Relaxed structures from a DFT study of Mg on Ga's site at the Ga core of the perfect 60° dislocation in GaAs (F-43m)

They can include metastable forms and reference structures, such as a clean host or a free molecule. Learned potentials proposed many of the starting structures, and made any amorphous part.

The defect in the dipole's cell (As288Ga287Mg, net moment 1 μB), relaxed in r2SCAN:
576
Lattice="18.9511 -19.7375 -0.8986 22.6495 19.7375 0.508 0 0 16.0337" pbc="T T T"
As 24.843 -0.426 -0.214
Ga 27.087 0.465 -0.185
As 23.015 -3.709 0.012
Ga 18.338 -2.879 0.001
Ga 25.318 -2.865 0.02
Ga 23.178 -6.171 0.141
As 16.101 -3.751 0.087
As 20.645 -16.858 0.212
Ga 23.028 -16.024 0.208
As 23.188 -13.559 0.237
As 25.601 -10.281 0.231
Ga 20.927 -9.45 0.222
As 20.872 -6.991 0.163
As 27.942 -6.936 0.205
Ga 16.267 -6.19 0.224
As 30.278 -3.472 0.18
Ga 16.13 -16.016 0.267
As 16.273 -13.567 0.326
Ga 25.553 -12.77 0.252
Ga 18.581 -12.733 0.265
As 18.622 -10.28 0.267
Ga 27.947 -9.451 0.27
Ga 30.28 -6.023 0.267
Ga 14.068 -9.471 0.385
As 14.011 -7.051 0.391
Ga 11.643 -3.015 0.42
As 11.137 -0.64 0.387
Mg 30.468 0.629 0.44
As 11.785 -10.277 0.51
Ga 32.766 -2.797 0.49
Ga 9.47 -6.365 0.624
As 33.284 -0.307 0.629
As 7.158 -7.044 0.729
As 9.468 -3.983 0.747
As 40.426 -0.441 0.668
Ga 35.909 0.512 0.682
As 36.445 2.915 0.834
Ga 5.165 -2.856 0.878
Ga 32.094 3.993 0.936
Ga 34.444 7.057 0.951
As 5.707 -0.441 1.074
Ga 8.135 0.33 1.069
Ga 1.201 0.445 1.05
As 8.823 2.742 1.139
As 32.135 6.377 1.051
As 29.937 3.034 1.153
Ga 29.809 10.287 1.17
Ga 11.36 3.446 1.268
As 11.315 5.997 1.252
Ga 13.652 6.915 1.329
Ga 27.559 7.091 1.266
As 13.654 9.436 1.275
As 27.517 9.508 1.276
Ga 15.998 10.261 1.348
As 16.057 12.752 1.35
Ga 25.327 13.587 1.347
Ga 25.463 3.736 1.415
As 18.408 6.148 1.412
As 25.317 6.185 1.362
Ga 20.716 6.977 1.41
As 20.669 9.44 1.38
Ga 22.974 10.276 1.357
As 23.023 12.735 1.383
Ga 18.417 13.548 1.396
As 25.497 16.04 1.423
As 14.448 -0.543 1.549
As 16.258 2.832 1.468
As 23.224 2.857 1.519
Ga 18.563 3.681 1.5
As 18.609 16.016 1.456
Ga 20.987 16.859 1.466
Ga 16.68 0.383 1.674
Ga 23.642 0.415 1.749
As 21.379 -0.439 1.76
As 28.497 -0.326 1.79
As 19.522 -3.714 2.027
Ga 21.799 -2.88 1.989
As 26.585 -3.679 2.065
Ga 14.932 -2.929 2.074
Ga 28.894 -2.747 2.102
Ga 19.536 -16.018 2.221
Ga 22.038 -12.734 2.241
As 22.087 -10.271 2.229
Ga 24.417 -9.459 2.226
As 17.421 -7.008 2.229
As 24.38 -6.987 2.161
Ga 19.699 -6.167 2.16
Ga 26.704 -6.149 2.187
As 17.192 -16.877 2.257
As 19.705 -13.561 2.262
Ga 15.186 -12.714 2.348
As 29.114 -10.326 2.294
Ga 17.484 -9.452 2.277
As 31.464 -6.899 2.305
As 15.198 -10.283 2.377
Ga 12.867 -6.262 2.414
Ga 33.838 -6.133 2.442
As 12.748 -3.85 2.402
Ga 10.633 -9.52 2.54
As 33.985 -3.637 2.482
As 10.609 -7.121 2.6
Ga 36.423 -2.869 2.555
As 36.924 -0.428 2.671
Ga 39.338 0.431 2.665
Ga 6.069 -6.207 2.759
Ga 8.457 -3.094 2.794
Ga 32.99 0.827 2.765
As 6.154 -3.775 2.857
Ga 35.468 3.829 2.872
As 35.537 6.243 2.946
As 2.271 -0.415 3.045
As 33.134 3.192 2.968
As 9.047 -0.728 3.095
Ga 4.651 0.438 3.076
As 5.205 2.864 3.107
Ga 7.655 3.619 3.138
Ga 30.985 7.107 3.086
As 30.962 9.511 3.147
Ga 28.806 3.836 3.16
As 7.759 6.109 3.163
As 28.727 6.261 3.224
Ga 10.139 6.884 3.235
As 12.67 2.702 3.311
Ga 12.483 10.308 3.258
Ga 26.392 10.305 3.296
As 26.421 12.742 3.337
Ga 13.147 0.232 3.431
As 26.621 2.901 3.423
Ga 14.992 3.631 3.427
As 14.879 6.117 3.357
As 21.888 6.155 3.42
Ga 17.207 6.959 3.401
Ga 24.168 6.999 3.37
As 17.177 9.438 3.361
As 24.113 9.451 3.355
Ga 19.506 10.257 3.382
As 19.566 12.725 3.397
Ga 21.896 13.559 3.395
Ga 24.426 16.89 3.44
As 19.777 2.855 3.53
Ga 22.055 3.697 3.504
As 22.09 16.019 3.458
As 17.909 -0.445 3.725
Ga 20.173 0.408 3.722
Ga 27.158 0.496 3.674
As 24.906 -0.424 3.77
As 23.02 -3.705 4.024
Ga 18.339 -2.879 4.009
Ga 25.326 -2.867 4.024
As 16.101 -3.751 4.096
As 20.642 -16.858 4.216
Ga 23.026 -16.024 4.214
As 23.188 -13.558 4.244
As 25.603 -10.279 4.24
Ga 20.927 -9.449 4.232
As 20.874 -6.989 4.172
As 27.949 -6.932 4.215
Ga 16.267 -6.191 4.233
Ga 23.181 -6.169 4.15
As 30.303 -3.459 4.18
Ga 16.122 -16.024 4.277
As 16.273 -13.573 4.337
Ga 25.553 -12.768 4.261
Ga 18.58 -12.735 4.275
As 18.622 -10.28 4.276
Ga 27.95 -9.447 4.28
Ga 30.288 -6.006 4.28
Ga 14.066 -9.473 4.398
As 14.01 -7.053 4.401
Ga 11.641 -3.019 4.428
As 11.136 -0.644 4.395
As 11.781 -10.279 4.524
Ga 32.817 -2.788 4.477
Ga 9.469 -6.37 4.632
As 7.157 -7.054 4.736
As 40.414 -0.436 4.657
Ga 35.928 0.463 4.713
As 9.466 -3.987 4.755
As 33.475 -0.348 4.763
Ga 5.165 -2.855 4.886
As 36.45 2.884 4.851
Ga 1.194 0.446 5.048
Ga 34.438 7.055 4.98
As 5.708 -0.44 5.081
Ga 8.135 0.331 5.077
As 8.824 2.743 5.148
Ga 32.109 3.98 5.08
As 32.127 6.367 5.074
As 29.892 3.105 5.204
Ga 29.81 10.274 5.175
Ga 11.361 3.447 5.276
As 11.315 5.998 5.261
Ga 13.652 6.916 5.337
Ga 27.583 7.036 5.254
As 13.654 9.438 5.284
As 27.527 9.468 5.272
Ga 25.478 3.726 5.431
As 18.407 6.147 5.419
As 25.325 6.173 5.367
Ga 20.714 6.976 5.416
As 20.667 9.439 5.386
Ga 15.997 10.265 5.354
Ga 22.971 10.276 5.363
As 23.022 12.735 5.39
As 16.054 12.757 5.353
Ga 18.414 13.553 5.399
Ga 25.324 13.593 5.351
As 25.496 16.044 5.429
As 16.257 2.832 5.474
As 23.235 2.853 5.521
Ga 18.562 3.681 5.505
As 18.604 16.023 5.452
Ga 20.984 16.862 5.468
As 14.447 -0.544 5.555
Ga 16.678 0.383 5.678
Ga 23.674 0.414 5.734
As 21.401 -0.437 5.759
As 28.292 -0.368 5.802
As 19.523 -3.713 6.035
Ga 21.8 -2.88 5.997
As 26.608 -3.66 6.074
Ga 14.931 -2.929 6.082
Ga 28.954 -2.776 6.135
Ga 30.27 0.9 6.11
Ga 19.538 -16.017 6.229
Ga 22.041 -12.731 6.249
As 22.092 -10.267 6.238
Ga 24.423 -9.453 6.234
As 17.421 -7.009 6.237
As 24.387 -6.978 6.17
Ga 19.699 -6.167 6.168
Ga 26.714 -6.138 6.196
As 17.199 -16.878 6.265
As 19.71 -13.56 6.271
As 29.115 -10.324 6.304
Ga 17.483 -9.454 6.286
As 31.467 -6.897 6.315
Ga 15.181 -12.72 6.359
As 15.198 -10.288 6.386
Ga 12.866 -6.262 6.423
As 12.747 -3.849 6.411
Ga 33.842 -6.132 6.453
As 33.995 -3.643 6.492
Ga 10.632 -9.517 6.553
As 10.609 -7.119 6.609
Ga 36.434 -2.873 6.565
As 36.983 -0.442 6.687
Ga 39.364 0.427 6.676
Ga 6.067 -6.206 6.762
Ga 8.455 -3.093 6.801
Ga 32.558 0.756 6.823
As 6.152 -3.775 6.864
Ga 35.465 3.805 6.887
As 2.266 -0.413 7.047
As 33.18 3.096 7.022
As 35.539 6.223 6.959
As 9.046 -0.727 7.104
Ga 4.647 0.438 7.08
As 5.204 2.864 7.114
Ga 7.654 3.619 7.146
Ga 30.989 7.114 7.112
As 7.759 6.11 7.171
Ga 10.139 6.885 7.244
As 30.96 9.516 7.16
As 12.671 2.703 7.319
Ga 28.79 3.866 7.271
As 28.723 6.284 7.263
Ga 12.484 10.311 7.268
Ga 26.391 10.304 7.281
As 26.419 12.742 7.334
Ga 13.148 0.233 7.439
Ga 14.993 3.632 7.435
As 14.88 6.118 7.365
As 21.887 6.154 7.423
Ga 17.208 6.961 7.408
Ga 24.168 6.996 7.373
As 17.177 9.44 7.368
As 24.112 9.449 7.357
Ga 19.506 10.26 7.388
As 19.564 12.728 7.401
Ga 21.894 13.562 7.4
Ga 24.424 16.892 7.446
As 19.776 2.855 7.532
As 26.61 2.902 7.459
Ga 22.054 3.696 7.507
As 22.087 16.022 7.462
As 17.908 -0.446 7.726
Ga 20.172 0.408 7.716
As 24.853 -0.433 7.805
Ga 27.084 0.491 7.776
As 23.02 -3.708 8.03
Ga 18.337 -2.88 8.015
Ga 25.327 -2.87 8.035
As 16.1 -3.752 8.103
As 20.647 -16.857 8.224
Ga 23.028 -16.023 8.222
As 25.606 -10.276 8.248
Ga 20.928 -9.449 8.24
As 20.874 -6.99 8.18
As 27.954 -6.925 8.225
Ga 16.265 -6.192 8.241
Ga 23.181 -6.17 8.159
As 30.33 -3.444 8.212
Ga 16.129 -16.029 8.287
As 16.278 -13.576 8.345
As 23.19 -13.557 8.253
Ga 25.555 -12.766 8.269
Ga 18.582 -12.736 8.283
As 18.623 -10.281 8.284
Ga 27.952 -9.443 8.289
Ga 30.295 -5.998 8.291
Ga 14.063 -9.477 8.405
As 14.008 -7.055 8.409
Ga 11.641 -3.015 8.436
As 11.136 -0.641 8.403
As 11.779 -10.288 8.532
Ga 32.86 -2.762 8.498
Ga 9.469 -6.364 8.64
As 7.156 -7.043 8.743
As 40.437 -0.439 8.669
As 33.544 -0.349 8.714
Ga 35.939 0.446 8.702
As 9.467 -3.983 8.763
Ga 5.161 -2.855 8.893
As 36.468 2.871 8.86
Ga 34.431 7.043 8.986
As 5.701 -0.439 9.089
Ga 8.13 0.331 9.085
Ga 1.204 0.445 9.059
Ga 32.103 3.954 9.059
As 32.121 6.348 9.091
As 8.822 2.742 9.156
Ga 29.806 10.287 9.183
As 29.91 3.019 9.273
Ga 11.36 3.447 9.284
As 11.315 5.998 9.269
Ga 13.652 6.917 9.346
Ga 27.55 7.094 9.257
As 13.655 9.438 9.293
As 27.512 9.51 9.274
As 18.409 6.149 9.426
As 25.314 6.18 9.377
Ga 20.716 6.977 9.423
As 20.667 9.442 9.394
Ga 15.999 10.264 9.363
Ga 22.972 10.277 9.369
As 23.02 12.737 9.397
As 16.058 12.753 9.362
Ga 18.417 13.551 9.409
Ga 25.324 13.59 9.355
As 25.492 16.043 9.436
As 16.26 2.833 9.482
As 23.216 2.858 9.532
Ga 18.565 3.682 9.513
Ga 25.457 3.73 9.459
As 18.613 16.017 9.463
Ga 20.99 16.862 9.477
As 14.451 -0.542 9.562
Ga 16.684 0.384 9.684
Ga 23.615 0.418 9.749
As 21.361 -0.444 9.766
As 28.304 -0.351 9.855
As 19.519 -3.717 10.042
Ga 21.795 -2.883 10.003
As 26.603 -3.66 10.085
Ga 14.933 -2.927 10.089
Ga 28.942 -2.759 10.143
Ga 19.545 -16.018 10.238
As 22.092 -10.267 10.246
Ga 24.422 -9.453 10.242
As 17.419 -7.01 10.245
As 24.386 -6.979 10.179
Ga 19.697 -6.17 10.176
Ga 26.712 -6.137 10.204
As 17.212 -16.88 10.273
As 19.712 -13.561 10.279
Ga 22.042 -12.731 10.258
As 29.116 -10.323 10.312
Ga 17.483 -9.455 10.293
As 31.471 -6.894 10.325
Ga 15.182 -12.721 10.363
As 15.199 -10.289 10.393
Ga 12.868 -6.258 10.43
As 12.748 -3.846 10.418
Ga 33.849 -6.137 10.463
As 34.015 -3.653 10.504
Ga 30.278 0.857 10.459
Ga 10.633 -9.511 10.556
As 10.611 -7.114 10.616
Ga 36.45 -2.87 10.578
As 37.011 -0.443 10.682
Ga 39.376 0.424 10.682
Ga 6.067 -6.202 10.771
Ga 8.456 -3.091 10.809
Ga 32.677 0.711 10.762
As 6.152 -3.771 10.872
Ga 35.465 3.798 10.883
As 33.18 3.087 11.014
As 35.542 6.219 10.964
As 9.047 -0.725 11.111
As 2.261 -0.413 11.065
Ga 4.644 0.438 11.094
As 5.203 2.864 11.124
Ga 30.978 7.13 11.107
Ga 7.654 3.619 11.155
Ga 28.758 3.957 11.213
As 7.759 6.111 11.179
As 28.692 6.355 11.248
As 30.96 9.531 11.164
As 12.672 2.704 11.327
Ga 10.139 6.886 11.252
Ga 12.485 10.312 11.276
Ga 26.385 10.316 11.297
As 26.417 12.75 11.345
Ga 13.15 0.234 11.446
Ga 14.995 3.632 11.443
As 14.882 6.118 11.373
As 21.885 6.156 11.435
Ga 17.21 6.962 11.417
Ga 24.165 7.001 11.386
As 17.178 9.441 11.378
As 24.109 9.453 11.368
Ga 19.507 10.261 11.399
As 19.564 12.73 11.415
Ga 21.894 13.564 11.412
As 19.774 2.856 11.546
As 26.613 2.902 11.462
Ga 22.051 3.698 11.525
As 22.083 16.025 11.478
Ga 24.422 16.891 11.458
As 17.904 -0.445 11.739
Ga 20.166 0.409 11.736
As 24.782 -0.441 11.805
Ga 27.002 0.46 11.771
As 23.009 -3.714 12.038
Ga 18.338 -2.879 12.024
Ga 25.312 -2.871 12.041
As 16.101 -3.75 12.112
As 20.645 -16.859 12.237
Ga 23.027 -16.024 12.233
Ga 20.927 -9.451 12.248
As 20.87 -6.993 12.188
As 27.954 -6.923 12.232
Ga 16.267 -6.189 12.249
Ga 23.176 -6.174 12.167
As 30.333 -3.438 12.21
Ga 16.138 -16.025 12.29
As 23.189 -13.558 12.262
Ga 25.554 -12.767 12.278
Ga 18.583 -12.735 12.29
As 18.622 -10.282 12.292
As 25.605 -10.276 12.257
Ga 27.952 -9.442 12.297
Ga 30.294 -5.995 12.298
As 16.28 -13.574 12.35
Ga 14.069 -9.469 12.411
As 14.011 -7.049 12.416
Ga 11.642 -3.014 12.444
As 11.138 -0.639 12.409
As 11.785 -10.272 12.537
Ga 32.869 -2.771 12.498
Ga 9.47 -6.363 12.647
As 33.627 -0.374 12.696
As 40.414 -0.434 12.697
Ga 35.985 0.444 12.697
As 7.156 -7.04 12.752
As 9.467 -3.981 12.771
Ga 5.163 -2.855 12.903
As 36.483 2.871 12.855
Ga 32.111 4.003 13.025
Ga 34.439 7.063 12.981
As 5.705 -0.439 13.099
Ga 8.134 0.331 13.094
Ga 1.192 0.444 13.079
As 32.127 6.388 13.086
As 8.823 2.743 13.164
As 29.845 3.256 13.24
Ga 29.806 10.291 13.191
Ga 11.361 3.447 13.292
As 11.316 5.997 13.277
Ga 27.545 7.101 13.275
As 13.656 9.437 13.3
As 27.511 9.517 13.289
Ga 30.273 0.887 13.358
As 18.408 6.149 13.436
As 25.313 6.179 13.388
Ga 13.654 6.915 13.353
Ga 20.715 6.978 13.435
As 20.668 9.441 13.404
Ga 16 10.265 13.375
Ga 22.972 10.279 13.38
As 23.022 12.737 13.406
As 16.056 12.756 13.379
Ga 18.415 13.554 13.424
Ga 25.325 13.591 13.369
As 25.495 16.043 13.446
As 16.258 2.833 13.492
As 23.226 2.862 13.547
Ga 18.562 3.682 13.524
Ga 25.473 3.728 13.464
As 18.603 16.024 13.489
Ga 20.982 16.864 13.495
As 14.449 -0.542 13.573
Ga 16.68 0.385 13.697
As 21.365 -0.44 13.787
As 28.255 -0.334 13.83
Ga 23.621 0.421 13.78
Ga 21.794 -2.881 14.014
As 19.519 -3.716 14.051
As 26.595 -3.655 14.089
Ga 14.933 -2.927 14.098
Ga 28.926 -2.74 14.117
As 24.385 -6.979 14.186
Ga 19.697 -6.17 14.185
Ga 26.71 -6.134 14.209
As 17.201 -16.876 14.287
Ga 19.542 -16.017 14.25
As 19.71 -13.56 14.288
Ga 22.041 -12.732 14.267
As 22.091 -10.268 14.254
As 29.115 -10.326 14.319
Ga 17.482 -9.456 14.301
Ga 24.422 -9.454 14.25
As 17.418 -7.011 14.253
As 31.467 -6.902 14.33
Ga 15.179 -12.723 14.365
As 15.197 -10.289 14.399
Ga 12.869 -6.257 14.438
As 12.749 -3.845 14.427
Ga 33.84 -6.132 14.479
As 33.981 -3.64 14.536
Ga 32.488 0.764 14.525
Ga 10.636 -9.507 14.564
As 10.612 -7.111 14.625
Ga 36.42 -2.874 14.602
As 36.954 -0.437 14.728
Ga 39.353 0.43 14.72
Ga 6.069 -6.204 14.783
Ga 8.457 -3.092 14.819
As 6.154 -3.773 14.882
Ga 35.454 3.799 14.857
As 33.168 3.074 14.969
As 35.535 6.22 14.959
As 9.048 -0.726 15.12
As 2.267 -0.416 15.074
Ga 4.648 0.437 15.102
As 5.205 2.863 15.133
Ga 30.98 7.139 15.114
Ga 7.655 3.618 15.164
As 7.759 6.109 15.188
As 30.962 9.538 15.173
As 12.671 2.703 15.336
Ga 28.774 3.968 15.311
As 28.696 6.365 15.267
Ga 10.139 6.883 15.26
Ga 12.484 10.306 15.282
Ga 26.389 10.312 15.316
As 14.881 6.117 15.382
As 21.886 6.157 15.445
Ga 17.209 6.96 15.427
Ga 24.165 7.003 15.395
As 17.179 9.438 15.388
As 24.111 9.455 15.378
Ga 19.508 10.258 15.408
As 19.566 12.727 15.423
As 26.42 12.747 15.358
Ga 21.896 13.56 15.422
Ga 13.149 0.233 15.456
As 26.629 2.9 15.476
Ga 14.993 3.631 15.453
Ga 22.051 3.699 15.532
As 22.089 16.021 15.485
Ga 24.426 16.889 15.468
As 19.774 2.856 15.555
As 17.903 -0.446 15.752
Ga 20.165 0.409 15.75
